Relaxed structures from a DFT study of one Cd atom on free-standing monolayer h-BN with a single B vacancy

They can include metastable forms and reference structures, such as a clean host or a free molecule. Learned potentials proposed many of the starting structures, and made any amorphous part.

A slab (B35CdN36, net moment 1 μB), relaxed in r2SCAN+rVV10:
72
Lattice="14.9964 0 0 -7.4982 12.9873 0 0 0 14" pbc="T T F"
N 1.243 7.933 5.845
N -0.008 10.1 5.849
B 7.503 0.003 5.928
N 2.502 5.778 5.906
B 1.246 6.492 5.894
B 3.753 6.498 5.918
N -1.258 7.934 5.907
N 3.747 7.936 5.914
B -0.007 8.656 5.859
B 2.495 8.656 5.879
N 2.489 10.097 5.915
B -1.255 10.823 5.901
B 1.245 10.822 5.884
N -1.245 12.268 5.916
N 1.247 12.266 5.923
B 5.016 0.006 6.02
N 5.008 1.449 6.032
N 7.506 1.446 5.979
B 6.258 2.17 5.994
N 3.758 3.614 6.027
N 6.256 3.613 6.005
B 2.512 4.343 6.012
B 5.007 4.336 5.989
B 7.505 4.334 6.049
N -2.503 5.77 6.045
N -0.005 5.768 5.962
N 5.004 5.779 5.97
B -1.256 6.491 5.965
N -3.754 7.936 6.046
B -2.506 8.657 5.967
N -2.507 10.102 5.967
B 3.759 2.172 6.121
B 8.758 2.164 6.065
N 1.267 3.635 6.142
N 8.752 3.608 6.087
B -0.002 4.332 6.117
B 10.002 4.325 6.126
N 7.5 5.777 6.082
N 9.996 5.772 6.102
B 6.252 6.504 6.057
B 8.745 6.5 6.123
B 11.244 6.492 6.062
N 6.247 7.944 6.148
B 4.99 8.656 6.068
B -3.749 10.822 6.121
B 3.731 10.814 6.107
N -3.72 12.27 6.147
B 2.493 12.983 6.077
N 10.003 1.44 6.157
N -1.256 3.613 6.241
N 11.251 3.598 6.207
B 12.492 4.329 6.161
N 8.74 7.945 6.203
B 9.993 8.655 6.161
N -4.999 10.094 6.242
N 4.972 10.08 6.2
N 3.718 12.255 6.206
N 2.52 1.458 6.343
B 11.258 2.147 6.31
B 7.487 8.677 6.303
B 2.561 0.007 6.434
B 1.283 2.22 6.436
B 8.757 10.801 6.548
N 12.492 1.422 6.584
B -1.261 2.187 6.556
N 7.475 10.108 6.575
B 6.152 10.786 6.677
B 4.92 12.923 6.682
N -6.033 12.191 6.848
N 0.045 1.671 6.857
N 5.945 12.089 7.193
Cd 0.023 0.015 8.155
